Relaxed crystal structures

AgZn2AlTe4 (I-42m), relaxed in HSEsol:
{"group": "I-42m", "cell": {"a": 6.174, "c": 12.111}, "sites": [["Ag", "2a", 0, 0, 0], ["Zn", "4d", 0, 0.5, 0.25], ["Al", "2b", 0, 0, 0.5], ["Te", "8i", 0.2407, 0.2407, 0.3723]]}

TlAg4Zn8Al3Te16 (P-4m2), relaxed in HSEsol:
{"group": "P-4m2", "cell": {"a": 8.756, "c": 12.228}, "sites": [["Tl", "1a", 0, 0, 0], ["Al", "1b", 0.5, 0.5, 0], ["Al", "2g", 0, 0.5, 0.4989], ["Ag", "1c", 0.5, 0.5, 0.5], ["Ag", "1d", 0, 0, 0.5], ["Ag", "2g", 0, 0.5, 0.0033], ["Zn", "8l", 0.252, 0.2523, 0.2532], ["Te", "4j", 0.2562, 0, 0.137], ["Te", "4k", 0.2601, 0.5, 0.1286], ["Te", "4k", 0.2416, 0.5, 0.6244], ["Te", "4j", 0.2592, 0, 0.6275]]}

Ag3Zn8GaAl4Te16 (P-4m2), relaxed in HSEsol:
{"group": "P-4m2", "cell": {"a": 8.825, "c": 12.144}, "sites": [["Al", "1a", 0, 0, 0], ["Al", "1b", 0.5, 0.5, 0], ["Al", "2g", 0, 0.5, 0.4974], ["Ag", "1c", 0.5, 0.5, 0.5], ["Ga", "1d", 0, 0, 0.5], ["Ag", "2g", 0, 0.5, 0.0006], ["Zn", "8l", 0.2542, 0.2515, 0.247], ["Te", "4j", 0.24, 0, 0.127], ["Te", "4k", 0.2615, 0.5, 0.1257], ["Te", "4k", 0.2387, 0.5, 0.6266], ["Te", "4j", 0.2718, 0, 0.6383]]}

TlAg3Zn8Al4Te16 (P-4m2), relaxed in HSEsol:
{"group": "P-4m2", "cell": {"a": 8.874, "c": 12.144}, "sites": [["Al", "1a", 0, 0, 0], ["Al", "1b", 0.5, 0.5, 0], ["Al", "2g", 0, 0.5, 0.495], ["Ag", "1c", 0.5, 0.5, 0.5], ["Tl", "1d", 0, 0, 0.5], ["Ag", "2g", 0, 0.5, 0.0021], ["Zn", "8l", 0.2571, 0.2514, 0.2454], ["Te", "4j", 0.2407, 0, 0.1259], ["Te", "4k", 0.2634, 0.5, 0.1252], ["Te", "4k", 0.2376, 0.5, 0.6255], ["Te", "4j", 0.2813, 0, 0.6471]]}

Ag4Zn7Al4GeTe16 (P-4), relaxed in HSEsol:
{"group": "P-4", "cell": {"a": 8.783, "c": 12.179}, "sites": [["Ge", "1a", 0, 0, 0], ["Zn", "1b", 0, 0, 0.5], ["Zn", "1c", 0.5, 0.5, 0], ["Zn", "1d", 0.5, 0.5, 0.5], ["Zn", "2g", 0, 0.5, 0.0008], ["Zn", "2g", 0, 0.5, 0.4999], ["Al", "4h", 0.2528, 0.2547, 0.7466], ["Ag", "4h", 0.2479, 0.2554, 0.2522], ["Te", "4h", 0.0097, 0.2654, 0.8674], ["Te", "4h", 0.5104, 0.7499, 0.8779], ["Te", "4h", 0.0114, 0.7499, 0.378], ["Te", "4h", 0.5063, 0.2517, 0.3802]]}

Ag4Zn7Al4SnTe16 (P-4), relaxed in HSEsol:
{"group": "P-4", "cell": {"a": 8.818, "c": 12.235}, "sites": [["Sn", "1a", 0, 0, 0], ["Zn", "1b", 0, 0, 0.5], ["Zn", "1c", 0.5, 0.5, 0], ["Zn", "1d", 0.5, 0.5, 0.5], ["Zn", "2g", 0, 0.5, -0.0003], ["Zn", "2g", 0, 0.5, 0.5007], ["Al", "4h", 0.2549, 0.2569, 0.7444], ["Ag", "4h", 0.2469, 0.2602, 0.2545], ["Te", "4h", 0.009, 0.2758, 0.8587], ["Te", "4h", 0.5114, 0.7504, 0.8784], ["Te", "4h", 0.0127, 0.7494, 0.3787], ["Te", "4h", 0.5052, 0.2533, 0.3817]]}

Ag4Zn7Al4SnTe16 (P1), no spin, relaxed in HSEsol:
{"group": "P1", "cell": {"a": 8.819, "b": 8.722, "c": 12.252, "alpha": 88.32, "beta": 89.71, "gamma": 90.05}, "sites": [["Sn", "1a", 1.0095, 0.9283, 0.0201], ["Zn", "1a", 0.0006, -0.0003, 0.4998], ["Zn", "1a", 0.4979, 0.5023, 0.0011], ["Zn", "1a", 0.4966, 0.4902, 0.5036], ["Zn", "1a", -0.0069, 0.4789, 0.9952], ["Zn", "1a", 0.5056, 0.0076, 0.0003], ["Zn", "1a", -0.0042, 0.5018, 0.5029], ["Zn", "1a", 0.501, -0.003, 0.4998], ["Al", "1a", 0.2491, 0.2434, 0.7525], ["Al", "1a", 0.7464, 0.7363, 0.742], ["Al", "1a", 0.2595, 0.7558, 0.2549], ["Al", "1a", 0.7439, 0.2657, 0.2569], ["Ag", "1a", 0.2455, 0.2799, 0.2563], ["Ag", "1a", 0.7517, 0.7545, 0.253], ["Ag", "1a", 0.2775, 0.7452, 0.7418], ["Ag", "1a", 0.7584, 0.2362, 0.7553], ["Te", "1a", 0.0133, 0.2197, 0.8856], ["Te", "1a", 0.9983, 0.6904, 0.8397], ["Te", "1a", 0.2833, 1.0126, 0.143], ["Te", "1a", 0.7336, 0.0283, 0.1362], ["Te", "1a", 0.5178, 0.7574, 0.8798], ["Te", "1a", 0.4919, 0.257, 0.876], ["Te", "1a", 0.7491, 0.5021, 0.1211], ["Te", "1a", 0.244, 0.5285, 0.1167], ["Te", "1a", 0.0127, 0.7543, 0.3769], ["Te", "1a", 0.9867, 0.257, 0.3795], ["Te", "1a", 0.7501, 0.9873, 0.6204], ["Te", "1a", 0.2506, 0.0105, 0.6208], ["Te", "1a", 0.504, 0.2533, 0.3801], ["Te", "1a", 0.4947, 0.7447, 0.3831], ["Te", "1a", 0.2474, 0.4849, 0.6214], ["Te", "1a", 0.7428, 0.4963, 0.6207]]}

Ag8Zn15Al8Sn2Te31 (P1), relaxed in HSEsol:
{"group": "P1", "cell": {"a": 12.388, "b": 12.404, "c": 12.222, "alpha": 89.53, "beta": 89.56, "gamma": 90.46}, "sites": [["Sn", "1a", -0.0047, 0.2469, 0.2457], ["Sn", "1a", 0.6419, 0.6412, 0.8633], ["Ag", "1a", 0.0008, -0.014, -0.0123], ["Ag", "1a", 0.4989, -0.0028, 0.0006], ["Ag", "1a", -0.0067, 0.4991, -0.0004], ["Ag", "1a", 0.4888, 0.4834, 0.0137], ["Ag", "1a", 0.252, 0.2562, 0.5012], ["Ag", "1a", 0.7507, 0.2419, 0.5056], ["Ag", "1a", 0.2472, 0.7515, 0.5033], ["Ag", "1a", 0.7508, 0.7493, 0.5038], ["Al", "1a", 0.0018, -0.0061, 0.5056], ["Al", "1a", 0.4995, 0.0007, 0.4989], ["Al", "1a", 0.0014, 0.5069, 0.5053], ["Al", "1a", 0.5001, 0.4999, 0.5025], ["Al", "1a", 0.2567, 0.2515, -0.0046], ["Al", "1a", 0.7461, 0.2444, -0.0084], ["Al", "1a", 0.25, 0.7517, -0.0032], ["Al", "1a", 0.7414, 0.7417, 0.02], ["Zn", "1a", 0.0039, 0.7514, 0.2556], ["Zn", "1a", 0.5025, 0.2528, 0.2478], ["Zn", "1a", 0.5, 0.7522, 0.2556], ["Zn", "1a", 0.2548, -0.0037, 0.2472], ["Zn", "1a", 0.7464, -0.0028, 0.2554], ["Zn", "1a", 0.2601, 0.5063, 0.2487], ["Zn", "1a", 0.7496, 0.5068, 0.2554], ["Zn", "1a", 0.0015, 0.2476, 0.7503], ["Zn", "1a", -0.0029, 0.7468, 0.7556], ["Zn", "1a", 0.501, 0.248, 0.7416], ["Zn", "1a", 0.4984, 0.7462, 0.7553], ["Zn", "1a", 0.2489, 0.0009, 0.7498], ["Zn", "1a", 0.7456, -0.0037, 0.7495], ["Zn", "1a", 0.2487, 0.5027, 0.7479], ["Zn", "1a", 0.7457, 0.4961, 0.7567], ["Te", "1a", 0.135, 0.1071, 0.3849], ["Te", "1a", 0.6208, 0.1232, 0.3717], ["Te", "1a", 0.1254, 0.6205, 0.3719], ["Te", "1a", 0.6189, 0.6235, 0.3751], ["Te", "1a", 0.3829, 0.3817, 0.3704], ["Te", "1a", 0.8681, 0.3942, 0.3902], ["Te", "1a", 0.379, 0.879, 0.3742], ["Te", "1a", 0.881, 0.8799, 0.3746], ["Te", "1a", 0.1202, 0.3808, 0.6277], ["Te", "1a", 0.6223, 0.3783, 0.6245], ["Te", "1a", 0.119, 0.8758, 0.6345], ["Te", "1a", 0.6168, 0.8792, 0.6258], ["Te", "1a", 0.3782, 0.1203, 0.6245], ["Te", "1a", 0.8819, 0.1159, 0.6306], ["Te", "1a", 0.3786, 0.6217, 0.6256], ["Te", "1a", 0.8794, 0.6209, 0.6325], ["Te", "1a", 0.3751, 0.3714, 0.8629], ["Te", "1a", 0.8724, 0.3656, 0.8708], ["Te", "1a", 0.3688, 0.8734, 0.8699], ["Te", "1a", 0.8554, 0.8569, 0.8722], ["Te", "1a", 0.1315, 0.1301, 0.8732], ["Te", "1a", 0.6236, 0.1279, 0.8665], ["Te", "1a", 0.1295, 0.6285, 0.8742], ["Te", "1a", 0.3731, 0.1318, 0.1265], ["Te", "1a", 0.8539, 0.1054, 0.104], ["Te", "1a", 0.3782, 0.6373, 0.1224], ["Te", "1a", 0.8767, 0.6302, 0.1359], ["Te", "1a", 0.1475, 0.3852, 0.1144], ["Te", "1a", 0.639, 0.3716, 0.1261], ["Te", "1a", 0.1309, 0.87, 0.1262], ["Te", "1a", 0.6258, 0.8733, 0.1351]]}

Tl2Ag7Zn16Al7Te32 (Cmm2), no spin, relaxed in HSEsol:
{"group": "Cmm2", "cell": {"a": 17.577, "b": 17.635, "c": 12.18}, "sites": [["Tl", "2a", 0, 0, 0], ["Tl", "2b", 0, 0.5, 0.484], ["Ag", "2a", 0, 0, 0.5029], ["Ag", "4c", 0.25, 0.25, 0.4997], ["Ag", "4d", 0.2527, 0, 0.9973], ["Ag", "4e", 0, 0.2517, 0.0018], ["Zn", "8f", 0.1254, 0.3725, 0.7526], ["Zn", "8f", 0.1261, 0.1255, 0.2525], ["Zn", "8f", 0.1261, 0.1263, 0.7472], ["Zn", "8f", 0.1287, 0.3733, 0.2455], ["Al", "2b", 0, 0.5, 0.0001], ["Al", "4c", 0.25, 0.25, 0.9986], ["Al", "4d", 0.2472, 0, 0.5023], ["Al", "4e", 0, 0.2439, 0.498], ["Te", "4d", 0.1276, 0, 0.6291], ["Te", "4d", 0.1296, 0, 0.1354], ["Te", "4d", 0.3593, 0, 0.6412], ["Te", "4d", 0.3804, 0, 0.1283], ["Te", "4e", 0, 0.1245, 0.3718], ["Te", "4e", 0, 0.1289, 0.8638], ["Te", "4e", 0, 0.3491, 0.3507], ["Te", "4e", 0, 0.3801, 0.8732], ["Te", "8f", 0.1203, 0.2505, 0.6252], ["Te", "8f", 0.1308, 0.2485, 0.126], ["Te", "8f", 0.2493, 0.3797, 0.375], ["Te", "8f", 0.2497, 0.1303, 0.8725]]}

Ag7Zn16In2Al7Te32 (Cm), no spin, relaxed in HSEsol:
{"group": "Cm", "cell": {"a": 17.485, "b": 17.567, "c": 12.184, "beta": 90.31}, "sites": [["Ag", "2a", 0, 0, 0], ["Ag", "2a", 0.2494, 0, 0.5068], ["Ag", "2a", 0.504, 0, 0.002], ["Ag", "4b", 0.0016, 0.2499, 0.5033], ["Ag", "4b", 0.2529, 0.2505, 0.0035], ["Zn", "4b", 0.1259, 0.1255, 0.7507], ["Zn", "4b", 0.1269, 0.1244, 0.2556], ["Zn", "4b", 0.1274, 0.3698, 0.2479], ["Zn", "4b", 0.1284, 0.3707, 0.761], ["Zn", "4b", 0.3765, 0.3803, 0.7458], ["Zn", "4b", 0.3785, 0.1259, 0.2567], ["Zn", "4b", 0.3789, 0.1252, 0.7506], ["Zn", "4b", 0.3827, 0.3742, 0.2498], ["In", "2a", 0.2527, 0, 0.003], ["In", "2a", 0.6692, 0, 0.4175], ["Al", "2a", 0.5041, 0, 0.5063], ["Al", "2a", 0.7526, 0, 0.0026], ["Al", "2a", 0.9975, 0, 0.5058], ["Al", "4b", 0.0005, 0.2479, 0.0006], ["Al", "4b", 0.2535, 0.2455, 0.5052], ["Te", "2a", 0.1195, 0, 0.6313], ["Te", "2a", 0.1254, 0, 0.1361], ["Te", "2a", 0.3797, 0, 0.1386], ["Te", "2a", 0.381, 0, 0.63], ["Te", "2a", 0.6171, 0, 0.6521], ["Te", "2a", 0.6335, 0, 0.1311], ["Te", "2a", 0.8702, 0, 0.6159], ["Te", "2a", 0.8729, 0, 0.1315], ["Te", "4b", 0.0008, 0.1285, 0.8718], ["Te", "4b", 0.0021, 0.3694, 0.8777], ["Te", "4b", 0.0033, 0.1203, 0.3783], ["Te", "4b", 0.0043, 0.3788, 0.3773], ["Te", "4b", 0.1221, 0.2461, 0.127], ["Te", "4b", 0.1321, 0.2505, 0.63], ["Te", "4b", 0.2527, 0.1261, 0.868], ["Te", "4b", 0.2527, 0.1269, 0.3764], ["Te", "4b", 0.2551, 0.3796, 0.877], ["Te", "4b", 0.2573, 0.3593, 0.3685], ["Te", "4b", 0.3737, 0.2508, 0.6316], ["Te", "4b", 0.3826, 0.2492, 0.1308]]}

Tl2Ag7Zn16Al7Te32 (Cm), relaxed in r2SCAN:
{"group": "Cm", "cell": {"a": 17.672, "b": 17.792, "c": 12.291, "beta": 90.54}, "sites": [["Ag", "2a", 0, 0, 0], ["Ag", "2a", 0.2476, 0, 0.5093], ["Ag", "2a", 0.5059, 0, 0.0021], ["Ag", "4b", 0.0025, 0.2503, 0.504], ["Ag", "4b", 0.2538, 0.2512, 0.0055], ["Zn", "4b", 0.1262, 0.1264, 0.7505], ["Zn", "4b", 0.1283, 0.1241, 0.2582], ["Zn", "4b", 0.13, 0.369, 0.2486], ["Zn", "4b", 0.1293, 0.3704, 0.7615], ["Zn", "4b", 0.3771, 0.3805, 0.7467], ["Zn", "4b", 0.3814, 0.1251, 0.2592], ["Zn", "4b", 0.3797, 0.1265, 0.7522], ["Zn", "4b", 0.3849, 0.3731, 0.2495], ["Tl", "2a", 0.2534, 0, 0.0039], ["Tl", "2a", 0.6772, 0, 0.4231], ["Al", "2a", 0.5008, 0, 0.5128], ["Al", "2a", 0.7539, 0, 0.0041], ["Al", "2a", 0.9973, 0, 0.5066], ["Al", "4b", 0.0018, 0.2479, 0.0015], ["Al", "4b", 0.255, 0.2441, 0.5049], ["Te", "2a", 0.1185, 0, 0.6337], ["Te", "2a", 0.1239, 0, 0.1403], ["Te", "2a", 0.3839, 0, 0.1423], ["Te", "2a", 0.3792, 0, 0.6343], ["Te", "2a", 0.6137, 0, 0.6567], ["Te", "2a", 0.6354, 0, 0.133], ["Te", "2a", 0.8706, 0, 0.6171], ["Te", "2a", 0.8737, 0, 0.1335], ["Te", "4b", 0.0018, 0.129, 0.8723], ["Te", "4b", 0.0035, 0.3686, 0.8786], ["Te", "4b", 0.0045, 0.1202, 0.3797], ["Te", "4b", 0.0073, 0.3805, 0.3805], ["Te", "4b", 0.1228, 0.2457, 0.129], ["Te", "4b", 0.1341, 0.2508, 0.63], ["Te", "4b", 0.2533, 0.1288, 0.8662], ["Te", "4b", 0.2549, 0.1256, 0.3774], ["Te", "4b", 0.2559, 0.3802, 0.8781], ["Te", "4b", 0.2601, 0.3541, 0.365], ["Te", "4b", 0.3747, 0.251, 0.6324], ["Te", "4b", 0.385, 0.2481, 0.1319]]}

Tl3Ag7Zn16Al6Te32 (Cm), no spin, relaxed in HSEsol:
{"group": "Cm", "cell": {"a": 17.518, "b": 17.639, "c": 12.239, "beta": 90.46}, "sites": [["Tl", "2a", 0, 0, 0], ["Tl", "4b", 0.169, 0.2531, 0.4165], ["Ag", "2a", 0.1657, 0, 0.4109], ["Ag", "2a", 0.4214, 0, 0.9088], ["Ag", "2a", 0.6671, 0, 0.4113], ["Ag", "4b", 0.1668, 0.25, 0.9127], ["Ag", "4b", 0.4156, 0.2494, 0.4164], ["Zn", "4b", 0.0384, 0.1294, 0.6592], ["Zn", "4b", 0.0387, 0.1299, 0.1646], ["Zn", "4b", 0.0392, 0.3776, 0.16], ["Zn", "4b", 0.0407, 0.3765, 0.6651], ["Zn", "4b", 0.2864, 0.3748, 0.1625], ["Zn", "4b", 0.2908, 0.1233, 0.1588], ["Zn", "4b", 0.2916, 0.1238, 0.6636], ["Zn", "4b", 0.2936, 0.3819, 0.6759], ["Al", "2a", 0.1691, 0, 0.9064], ["Al", "2a", 0.4158, 0, 0.4124], ["Al", "2a", 0.6717, 0, 0.912], ["Al", "2a", 0.9155, 0, 0.4137], ["Al", "4b", 0.4142, 0.2433, 0.9095], ["Te", "2a", 0.0348, 0, 0.2847], ["Te", "2a", 0.0543, 0, 0.7654], ["Te", "2a", 0.2914, 0, 0.7857], ["Te", "2a", 0.2948, 0, 0.2841], ["Te", "2a", 0.5362, 0, 0.2858], ["Te", "2a", 0.5497, 0, 0.7866], ["Te", "2a", 0.7954, 0, 0.283], ["Te", "2a", 0.8011, 0, 0.8076], ["Te", "4b", 0.0356, 0.2515, 0.7852], ["Te", "4b", 0.0392, 0.2539, 0.2805], ["Te", "4b", 0.1643, 0.1199, 0.038], ["Te", "4b", 0.1635, 0.3798, 0.0386], ["Te", "4b", 0.1653, 0.1234, 0.5468], ["Te", "4b", 0.1683, 0.3801, 0.554], ["Te", "4b", 0.2933, 0.2489, 0.2757], ["Te", "4b", 0.2944, 0.2493, 0.7826], ["Te", "4b", 0.4097, 0.3571, 0.0429], ["Te", "4b", 0.4128, 0.3795, 0.5401], ["Te", "4b", 0.4149, 0.1251, 0.0373], ["Te", "4b", 0.4159, 0.1196, 0.5406]]}

Tl2Ag7Zn16Al7Te32 (Cmm2), relaxed in HSEsol:
{"group": "Cmm2", "cell": {"a": 17.561, "b": 17.652, "c": 12.18}, "sites": [["Tl", "2a", 0, 0, -0.0004], ["Tl", "2b", 0, 0.5, 0.4771], ["Ag", "2a", 0, 0, 0.5046], ["Ag", "4c", 0.25, 0.25, 0.4996], ["Ag", "4d", 0.253, 0, 0.997], ["Ag", "4e", 0, 0.2514, 0.0018], ["Zn", "8f", 0.125, 0.3728, 0.7523], ["Zn", "8f", 0.126, 0.1253, 0.2525], ["Zn", "8f", 0.1263, 0.1264, 0.7472], ["Zn", "8f", 0.129, 0.373, 0.2452], ["Al", "2b", 0, 0.5, 0.0003], ["Al", "4c", 0.25, 0.25, 0.998], ["Al", "4d", 0.248, 0, 0.5024], ["Al", "4e", 0, 0.2432, 0.498], ["Te", "4d", 0.1284, 0, 0.6295], ["Te", "4d", 0.1296, 0, 0.1351], ["Te", "4d", 0.3615, 0, 0.6397], ["Te", "4d", 0.3804, 0, 0.1288], ["Te", "4e", 0, 0.1237, 0.3721], ["Te", "4e", 0, 0.1288, 0.8636], ["Te", "4e", 0, 0.347, 0.3492], ["Te", "4e", 0, 0.38, 0.8736], ["Te", "8f", 0.1203, 0.2505, 0.6252], ["Te", "8f", 0.1309, 0.2482, 0.1258], ["Te", "8f", 0.2493, 0.3797, 0.3751], ["Te", "8f", 0.25, 0.1302, 0.8722]]}

Ag4Zn7Al4GeTe16 (P-4), relaxed in HSE06:
{"group": "P-4", "cell": {"a": 8.903, "c": 12.296}, "sites": [["Ge", "1a", 0, 0, 0], ["Zn", "1b", 0, 0, 0.5], ["Zn", "1c", 0.5, 0.5, 0], ["Zn", "1d", 0.5, 0.5, 0.5], ["Zn", "2g", 0, 0.5, 0.0008], ["Zn", "2g", 0, 0.5, 0.4997], ["Al", "4h", 0.2525, 0.255, 0.7467], ["Ag", "4h", 0.248, 0.2549, 0.2524], ["Te", "4h", 0.0113, 0.265, 0.8676], ["Te", "4h", 0.5121, 0.7498, 0.8773], ["Te", "4h", 0.0134, 0.75, 0.3776], ["Te", "4h", 0.5081, 0.2516, 0.38]]}

Tl2Ag7Zn16Al7Te32 (Cm), relaxed in HSEsol:
{"group": "Cm", "cell": {"a": 17.497, "b": 17.607, "c": 12.189, "beta": 90.49}, "sites": [["Ag", "2a", 0, 0, 0], ["Ag", "2a", 0.2476, 0, 0.5081], ["Ag", "2a", 0.5054, 0, 0.0027], ["Ag", "4b", 0.0022, 0.2501, 0.5037], ["Ag", "4b", 0.2535, 0.2512, 0.0048], ["Zn", "4b", 0.1257, 0.1259, 0.7508], ["Zn", "4b", 0.1277, 0.1242, 0.2573], ["Zn", "4b", 0.1291, 0.3689, 0.2481], ["Zn", "4b", 0.1288, 0.3701, 0.7613], ["Zn", "4b", 0.3765, 0.3806, 0.746], ["Zn", "4b", 0.3804, 0.1254, 0.2585], ["Zn", "4b", 0.3793, 0.1262, 0.7521], ["Zn", "4b", 0.3841, 0.3737, 0.2494], ["Tl", "2a", 0.2532, 0, 0.0038], ["Tl", "2a", 0.6736, 0, 0.4212], ["Al", "2a", 0.5007, 0, 0.5115], ["Al", "2a", 0.7533, 0, 0.0037], ["Al", "2a", 0.9969, 0, 0.5065], ["Al", "4b", 0.001, 0.2479, 0.001], ["Al", "4b", 0.2544, 0.2443, 0.5051], ["Te", "2a", 0.1187, 0, 0.6328], ["Te", "2a", 0.1239, 0, 0.1389], ["Te", "2a", 0.3829, 0, 0.1412], ["Te", "2a", 0.3786, 0, 0.6331], ["Te", "2a", 0.6134, 0, 0.6562], ["Te", "2a", 0.6347, 0, 0.1329], ["Te", "2a", 0.8695, 0, 0.6159], ["Te", "2a", 0.8736, 0, 0.1324], ["Te", "4b", 0.001, 0.1286, 0.8723], ["Te", "4b", 0.0029, 0.3693, 0.8788], ["Te", "4b", 0.004, 0.1204, 0.3795], ["Te", "4b", 0.0065, 0.38, 0.3799], ["Te", "4b", 0.1227, 0.2457, 0.1278], ["Te", "4b", 0.133, 0.2505, 0.6298], ["Te", "4b", 0.2529, 0.1284, 0.8671], ["Te", "4b", 0.2541, 0.1257, 0.3771], ["Te", "4b", 0.2555, 0.3798, 0.8779], ["Te", "4b", 0.2592, 0.3552, 0.3655], ["Te", "4b", 0.3746, 0.2509, 0.632], ["Te", "4b", 0.3838, 0.2484, 0.1315]]}
